Relaxed structures: P42/mnm CrO2(100) on P42/mnm GeO2(100)

1 cell of CrO2(100) on 1 of GeO2(100), with [001] along [001]; the film is strained by −0.1% and −1.3% in the plane and +0.8% along its normal. The learned potential PET-MAD placed the film on the substrate, for up to three pairs of terminations. DFT then relaxed up to 6 Å on each side of the interface, with the rest of the substrate held and the rest of the film rigid, and the same atoms of each slab alone.

The interface (6 Cr, 8 Ge and 28 O atoms), relaxed in r2SCAN+rVV10:
42
Lattice="2.8753 0 0 0 4.3996 0 0 0 44.8" pbc="T T F"
O 2.874 1.603 7.105
Ge 1.437 2.125 8.078
O 0 3.203 8.848
O 1.438 0.923 9.462
Ge 0 0.002 10.276
O 1.438 3.545 11.121
O 0 1.345 11.628
Ge 1.438 2.2 12.479
O 0 3.055 13.335
O 1.438 0.856 13.823
Ge 0 0 14.679
O 1.438 3.544 15.535
O 0 1.344 16.023
Ge 1.438 2.2 16.879
O 0 3.055 17.734
O 1.438 0.856 18.223
Ge 0 0 19.078
O 1.438 3.546 19.933
O 0.001 1.354 20.41
Ge 1.438 2.201 21.272
O 0.001 3.048 22.136
O 1.437 0.857 22.607
Ge 2.875 0.001 23.466
O 1.437 3.549 24.327
O 2.874 1.335 24.809
Cr 1.437 2.191 25.691
O 2.874 3.078 26.54
O 1.437 0.882 27.025
Cr 2.874 0.003 27.888
O 1.437 3.527 28.756
O 0 1.329 29.231
Cr 1.437 2.203 30.096
O 0 3.073 30.966
O 1.437 0.874 31.433
Cr 0 0.005 32.31
O 1.437 3.536 33.187
O 0 1.337 33.654
Cr 1.437 2.205 34.531
O 0 3.073 35.408
O 1.437 0.874 35.876
Cr 0 0.005 36.752
O 1.437 3.536 37.629

The slab of P42/mnm GeO2(100) alone (8 Ge and 16 O atoms), relaxed in r2SCAN+rVV10:
24
Lattice="2.8753 0 0 0 4.3996 0 0 0 30.72" pbc="T T F"
O 2.874 1.603 6.686
Ge 1.437 2.125 7.659
O 0 3.203 8.429
O 1.438 0.923 9.043
Ge 0 0.002 9.857
O 1.438 3.545 10.702
O 0 1.345 11.209
Ge 1.438 2.2 12.06
O 0 3.055 12.916
O 1.438 0.856 13.404
Ge 0 0 14.26
O 1.438 3.544 15.116
O 0 1.344 15.604
Ge 1.438 2.2 16.46
O 0 3.055 17.315
O 1.438 0.856 17.804
Ge 0 0 18.66
O 1.438 3.541 19.506
O 0 1.343 20.013
Ge 1.438 2.2 20.86
O 0 3.12 21.672
O 1.438 0.998 22.281
Ge 0.001 4.319 23.056
O 1.439 3.792 24.023

The strained slab of P42/mnm CrO2(100) alone (6 Cr and 12 O atoms), relaxed in r2SCAN+rVV10:
18
Lattice="2.8753 0 0 0 4.3996 0 0 0 25.92" pbc="T T F"
O 2.874 1.564 6.532
Cr 1.438 2.095 7.479
O 2.873 3.213 8.173
O 1.438 0.925 8.784
Cr 0.002 4.375 9.66
O 1.437 3.48 10.468
O 2.875 1.29 11.002
Cr 1.44 2.164 11.87
O 2.875 3.047 12.726
O 1.437 0.847 13.194
Cr 2.875 4.378 14.071
O 1.437 3.51 14.947
O 2.875 1.31 15.415
Cr 1.437 2.179 16.292
O 2.875 3.047 17.169
O 1.437 0.847 17.636
Cr 2.875 4.378 18.513
O 1.437 3.51 19.39
